Relaxed structures: ZnGeO3

In ZnGeO3, one Zn atom in 8 was replaced by B, Cu or Ag. All runs used one cell of 40 atoms, in which the atoms and the lattice relaxed.

B substituting for Zn in ZnGeO3 (Pnma), 1 in 8, relaxed in r2SCAN:
40
Lattice="-5.0384 0 -4.8651 5.2675 0 -5.0959 0 -7.3645 0" pbc="T T T"
O 0.549 -1.841 -9.402
O -0.795 -6.699 -8.085
O -0.795 -4.348 -8.085
Ge 2.713 -7.31 -7.49
Ge 2.713 -3.737 -7.49
Zn -0.002 -1.841 -7.496
B -0.504 -5.523 -7.371
O 2.615 -5.523 -6.949
O -2.794 -5.523 -6.728
O 1.188 -3.162 -6.538
O 1.188 -0.52 -6.538
O -0.119 -5.523 -6.024
O 3.731 -3.289 -5.912
O -1.485 -3.196 -5.856
O -1.485 -0.487 -5.856
O 3.731 -0.394 -5.912
Zn 2.522 -1.841 -5.132
Zn 2.931 -5.523 -5.012
Ge 0.146 -3.626 -5.042
Ge 0.146 -0.056 -5.042
Ge -4.93 -7.356 -4.948
Ge -4.93 -3.691 -4.948
Zn -2.592 -1.841 -4.851
Zn -2.222 -5.523 -4.763
O 0.405 -1.841 -4.416
O 1.73 -6.9 -4.119
O 1.73 -4.147 -4.119
O -3.423 -6.969 -4
O -3.423 -4.077 -4
O -0.872 -6.845 -3.549
O -0.872 -4.202 -3.549
O 3.006 -1.841 -3.171
O -2.153 -1.841 -2.928
Zn 0.231 -5.523 -2.526
Ge 2.577 -3.663 -2.507
Zn -0.189 -1.841 -2.522
Ge 2.577 -0.019 -2.507
O 0.989 -3.215 -1.658
O 0.989 -0.467 -1.658
O -0.241 -5.523 -0.524

B substituting for Zn in ZnGeO3 (Pnma), 1 in 8, relaxed in PBEsol:
40
Lattice="-5.0475 0 -4.8803 5.2583 0 -5.0924 0 -7.3885 0" pbc="T T T"
O 0.547 -1.847 -9.4
O -0.793 -6.725 -8.11
O -0.793 -4.358 -8.11
Ge 2.714 -7.331 -7.499
Ge 2.714 -3.752 -7.499
Zn -0.017 -1.847 -7.497
B -0.519 -5.541 -7.389
O 2.587 -5.541 -6.947
O -2.799 -5.541 -6.738
O 1.178 -3.164 -6.55
O 1.178 -0.53 -6.55
O -0.135 -5.541 -6.038
O 3.709 -3.295 -5.899
O -1.499 -3.194 -5.863
O -1.499 -0.5 -5.863
O 3.709 -0.399 -5.899
Ge 0.136 -3.641 -5.051
Zn 2.5 -1.847 -5.14
Ge 0.136 -0.053 -5.051
Zn 2.915 -5.541 -5.021
Ge -4.951 -7.376 -4.944
Ge -4.951 -3.707 -4.944
Zn -2.614 -1.847 -4.855
Zn -2.232 -5.541 -4.78
O 0.416 -1.847 -4.415
O 1.719 -6.907 -4.12
O 1.719 -4.176 -4.12
O -3.421 -6.99 -4.021
O -3.421 -4.093 -4.021
O -0.887 -6.856 -3.547
O -0.887 -4.227 -3.547
O 3.01 -1.847 -3.178
O -2.137 -1.847 -2.938
Zn 0.235 -5.541 -2.526
Ge 2.571 -3.67 -2.507
Zn -0.182 -1.847 -2.522
Ge 2.571 -0.024 -2.507
O 0.972 -3.226 -1.658
O 0.972 -0.468 -1.658
O -0.259 -5.541 -0.531

B substituting for Zn in ZnGeO3 (Pnma), 1 in 8, relaxed in r2SCAN+rVV10:
40
Lattice="-5.0376 0 -4.8587 5.2399 0 -5.0614 0 -7.3429 0" pbc="T T T"
O 0.514 -1.836 -9.349
O -0.795 -6.686 -8.072
O -0.795 -4.329 -8.072
Ge 2.694 -7.289 -7.459
Ge 2.694 -3.725 -7.459
B -0.503 -5.507 -7.356
Zn -0.032 -1.836 -7.447
O 2.583 -5.507 -6.919
O -2.792 -5.507 -6.713
O 1.171 -3.153 -6.51
O 1.171 -0.519 -6.51
O -0.131 -5.507 -6.005
O 3.703 -3.278 -5.878
O 3.703 -0.394 -5.878
O -1.49 -3.182 -5.841
O -1.49 -0.49 -5.841
Zn 2.492 -1.836 -5.111
Zn 2.904 -5.507 -4.994
Ge 0.133 -3.616 -5.02
Ge 0.133 -0.055 -5.02
Ge -4.942 -7.33 -4.919
Ge -4.942 -3.684 -4.919
Zn -2.227 -5.507 -4.757
Zn -2.616 -1.836 -4.844
O 0.395 -1.836 -4.391
O 1.71 -6.873 -4.095
O 1.71 -4.141 -4.095
O -3.421 -6.95 -3.997
O -3.421 -4.065 -3.997
O -0.884 -6.825 -3.53
O -0.884 -4.19 -3.53
O 2.983 -1.836 -3.154
O -2.154 -1.836 -2.926
Zn 0.231 -5.507 -2.513
Ge 2.562 -3.649 -2.492
Zn -0.197 -1.836 -2.496
Ge 2.562 -0.022 -2.492
O 0.98 -3.207 -1.639
O 0.98 -0.465 -1.639
O -0.246 -5.507 -0.523

Cu substituting for Zn in ZnGeO3 (Pnma), 1 in 8, spin-polarized, relaxed in r2SCAN:
40
Lattice="-5.0681 0.0302 -4.9983 5.0993 0.0054 -5.0297 0.018 -7.2727 0.0261" pbc="T T T"
O 0.302 -1.771 -9.432
O -1.051 -4.05 -8.528
O -0.828 -6.744 -8.338
Ge -2.465 -7.21 -7.465
Ge 2.591 -7.231 -7.486
Cu 0.068 -5.194 -7.465
Ge 2.544 -3.637 -7.532
Zn -0.176 -1.764 -7.477
O 2.318 -5.464 -6.924
O -2.804 -5.404 -6.917
O 0.842 -3.384 -6.689
O 1.084 -0.532 -6.53
O -1.482 -0.458 -5.961
O -1.598 -3.189 -5.915
O 3.441 -3.203 -5.925
O 3.611 -0.427 -5.948
O -0.279 -5.478 -5.503
Zn -2.334 -5.389 -4.962
Zn 2.766 -5.387 -4.977
Ge -0.022 -3.626 -4.969
Zn -2.724 -1.742 -5.002
Zn 2.392 -1.725 -5.029
Ge 0.045 0.013 -5.009
Ge -5.008 -7.196 -4.942
O 0.321 -1.838 -4.447
O -3.383 -6.859 -4.084
O 1.679 -6.856 -4.08
O -3.522 -4.028 -4.087
O 1.518 -4.094 -4.046
O -0.86 -6.909 -3.353
O -1.016 -4.116 -3.435
O 2.854 -1.799 -3.08
O -2.246 -1.823 -3.045
Zn 0.206 -5.434 -2.504
Ge 2.5 -3.597 -2.503
Zn -0.201 -1.706 -2.482
O 0.907 -3.173 -1.605
O 1.05 -0.441 -1.535
O -0.252 -5.435 -0.553
Ge -0.015 -3.604 -0.012

Cu substituting for Zn in ZnGeO3 (Pnma), 1 in 8, spin-polarized, relaxed in PBEsol:
40
Lattice="-5.0727 0.0302 -5.0129 5.1088 0.0063 -5.0493 0.0174 -7.29 0.0268" pbc="T T T"
O 0.321 -1.773 -9.454
O -1.072 -4.089 -8.567
O -0.79 -6.765 -8.346
Ge 2.537 -3.637 -7.561
Ge -2.453 -7.219 -7.489
Cu 0.064 -5.189 -7.483
Zn -0.173 -1.743 -7.503
O 2.296 -5.477 -6.94
O -2.823 -5.419 -6.93
O 0.809 -3.391 -6.729
O 1.117 -0.559 -6.542
O -1.451 -0.483 -5.993
O 3.646 -0.451 -5.983
O -1.633 -3.197 -5.915
O 3.41 -3.22 -5.926
O -0.295 -5.489 -5.529
Ge 5.084 -3.599 -5.06
Ge 0.078 -7.268 -4.998
Ge -5.002 -7.203 -4.954
Zn -2.337 -5.379 -4.978
Zn 2.768 -5.375 -4.999
Ge -0.034 -3.626 -4.983
Zn -2.725 -1.721 -5.017
Zn 2.4 -1.709 -5.048
O 0.34 -1.843 -4.452
O -3.349 -6.88 -4.114
O 1.721 -6.878 -4.115
O -3.543 -4.048 -4.098
O 1.493 -4.131 -4.046
O -1.044 -4.15 -3.455
O -0.823 -6.928 -3.345
O -2.229 -1.828 -3.064
O 2.876 -1.808 -3.102
Ge -2.5 -7.246 -2.462
Zn 0.207 -5.42 -2.511
Ge 2.494 -3.599 -2.51
Zn -0.196 -1.688 -2.492
O 0.871 -3.189 -1.63
O 1.084 -0.469 -1.527
O -0.269 -5.451 -0.564

Cu substituting for Zn in ZnGeO3 (Pnma), 1 in 8, spin-polarized, relaxed in r2SCAN+rVV10:
40
Lattice="-5.0563 0.0296 -4.986 5.0867 0.0054 -5.0166 0.0177 -7.2531 0.0257" pbc="T T T"
O 0.3 -1.767 -9.407
O -1.044 -4.04 -8.504
O -0.826 -6.726 -8.316
Ge 2.582 -7.213 -7.467
Ge 2.538 -3.627 -7.512
Zn -0.181 -1.763 -7.456
Ge -2.46 -7.19 -7.447
Cu 0.077 -5.184 -7.45
O -2.797 -5.389 -6.899
O 2.306 -5.449 -6.907
O 0.842 -3.371 -6.672
O 1.076 -0.531 -6.515
O -1.592 -3.177 -5.901
O 3.434 -3.193 -5.91
O -1.484 -0.456 -5.942
O 3.596 -0.425 -5.93
O -0.279 -5.461 -5.489
Zn 2.762 -5.376 -4.965
Ge -0.021 -3.617 -4.957
Zn -2.723 -1.741 -4.992
Zn 2.38 -1.726 -5.017
Ge 0.044 0.013 -4.995
Ge -4.998 -7.178 -4.93
Zn -2.324 -5.379 -4.948
O 0.32 -1.832 -4.434
O -3.378 -6.84 -4.074
O 1.672 -6.834 -4.069
O -3.509 -4.017 -4.081
O 1.519 -4.082 -4.039
O -1.009 -4.102 -3.422
O -0.862 -6.887 -3.345
O 2.847 -1.793 -3.073
O -2.241 -1.817 -3.039
Zn 0.21 -5.422 -2.5
Ge 2.496 -3.588 -2.496
Zn -0.205 -1.706 -2.474
O 0.907 -3.163 -1.601
O 1.043 -0.439 -1.534
O -0.253 -5.421 -0.554
Ge -0.014 -3.595 -0.012

Ag substituting for Zn in ZnGeO3 (Pnma), 1 in 8, spin-polarized, relaxed in r2SCAN:
40
Lattice="-5.0942 0 -5.0379 5.1152 0 -5.059 0 -7.2906 0" pbc="T T T"
O 0.304 -1.823 -9.507
O -1.033 -6.883 -8.602
O -1.033 -4.053 -8.602
Ag 0.122 -5.468 -7.604
Zn -0.174 -1.823 -7.532
O -2.836 -5.468 -7.02
O 2.454 -5.468 -6.977
O 0.958 -3.283 -6.671
O 0.958 -0.362 -6.671
O -1.548 -3.198 -6.006
O 3.541 -3.192 -5.985
O 3.541 -0.453 -5.985
O -1.548 -0.448 -6.006
O -0.382 -5.468 -5.402
Zn -2.402 -5.468 -5.056
Ge -0.002 -7.282 -5.024
Zn 2.779 -5.468 -5.008
Ge -0.002 -3.654 -5.024
Zn -2.717 -1.823 -5.039
Zn 2.402 -1.823 -5.048
O 0.333 -1.823 -4.52
O -3.465 -6.9 -4.143
O 1.582 -6.863 -4.12
O 1.582 -4.073 -4.12
O -3.465 -4.036 -4.143
O -0.922 -6.949 -3.392
O -0.922 -3.987 -3.392
O -2.284 -1.823 -3.071
O 2.845 -1.823 -3.097
Ge -2.535 -7.277 -2.51
Zn 0.15 -5.468 -2.55
Ge -2.535 -3.659 -2.51
Ge 2.524 -3.631 -2.527
Zn -0.22 -1.823 -2.542
Ge 2.524 -0.014 -2.527
O 0.986 -3.176 -1.588
O 0.986 -0.47 -1.588
O -0.219 -5.468 -0.574
Ge 0.025 -3.63 -0.03
Ge 0.025 -0.016 -0.03

Ag substituting for Zn in ZnGeO3 (Pnma), 1 in 8, spin-polarized, relaxed in PBEsol:
40
Lattice="-5.0947 0 -5.0504 5.1189 0 -5.0748 0 -7.314 0" pbc="T T T"
O 0.323 -1.828 -9.523
O -1.029 -6.887 -8.623
O -1.029 -4.084 -8.623
Ag 0.127 -5.485 -7.618
Zn -0.175 -1.828 -7.553
O -2.861 -5.485 -7.032
O 2.444 -5.485 -6.985
O 0.948 -3.292 -6.704
O 0.948 -0.365 -6.704
O -1.552 -3.197 -6.016
O 3.535 -3.196 -5.995
O -1.552 -0.46 -6.016
O 3.535 -0.461 -5.995
O -0.406 -5.485 -5.429
Zn -2.409 -5.485 -5.075
Zn 2.406 -1.828 -5.056
Ge -0.002 -7.304 -5.039
Zn 2.791 -5.485 -5.018
Ge -0.002 -3.667 -5.039
Zn -2.721 -1.828 -5.05
O 0.359 -1.828 -4.53
O -3.455 -6.918 -4.162
O -3.455 -4.053 -4.162
O 1.589 -6.877 -4.141
O 1.589 -4.094 -4.141
O -0.91 -6.966 -3.391
O -0.91 -4.005 -3.391
O -2.262 -1.828 -3.086
O 2.87 -1.828 -3.113
Zn 0.153 -5.485 -2.555
Zn -0.218 -1.828 -2.556
Ge -2.535 -7.298 -2.515
Ge -2.535 -3.673 -2.515
Ge 2.526 -3.643 -2.534
Ge 2.526 -0.014 -2.534
O 0.983 -3.173 -1.596
O 0.983 -0.484 -1.596
O -0.232 -5.485 -0.584
Ge 0.026 -3.642 -0.029
Ge 0.026 -0.015 -0.029

Ag substituting for Zn in ZnGeO3 (Pnma), 1 in 8, spin-polarized, relaxed in r2SCAN+rVV10:
40
Lattice="-5.0829 0 -5.0247 5.1038 0 -5.0458 0 -7.2709 0" pbc="T T T"
O 0.302 -1.818 -9.48
O -1.03 -6.863 -8.579
O -1.03 -4.043 -8.579
Ag 0.125 -5.453 -7.584
Zn -0.178 -1.818 -7.511
O -2.829 -5.453 -6.999
O 2.448 -5.453 -6.957
O 0.955 -3.273 -6.653
O 0.955 -0.363 -6.653
O -1.545 -3.188 -5.99
O 3.532 -3.182 -5.969
O 3.532 -0.453 -5.969
O -1.545 -0.448 -5.99
O -0.38 -5.453 -5.39
Ge -0.002 -7.263 -5.011
Zn -2.393 -5.453 -5.041
Zn 2.776 -5.453 -4.994
Ge -0.002 -3.644 -5.011
Zn -2.716 -1.818 -5.028
Zn 2.391 -1.818 -5.038
O 0.332 -1.818 -4.506
O -3.456 -6.881 -4.133
O 1.579 -6.843 -4.109
O 1.579 -4.064 -4.109
O -3.456 -4.026 -4.133
O -0.919 -6.929 -3.383
O -0.919 -3.977 -3.383
O -2.28 -1.818 -3.065
O 2.839 -1.818 -3.091
Ge -2.53 -7.258 -2.503
Zn 0.156 -5.453 -2.546
Ge -2.53 -3.648 -2.503
Ge 2.519 -3.621 -2.521
Zn -0.223 -1.818 -2.533
Ge 2.519 -0.014 -2.521
O 0.984 -3.165 -1.584
O 0.984 -0.47 -1.584
O -0.218 -5.453 -0.575
Ge 0.025 -3.62 -0.03
Ge 0.025 -0.015 -0.03
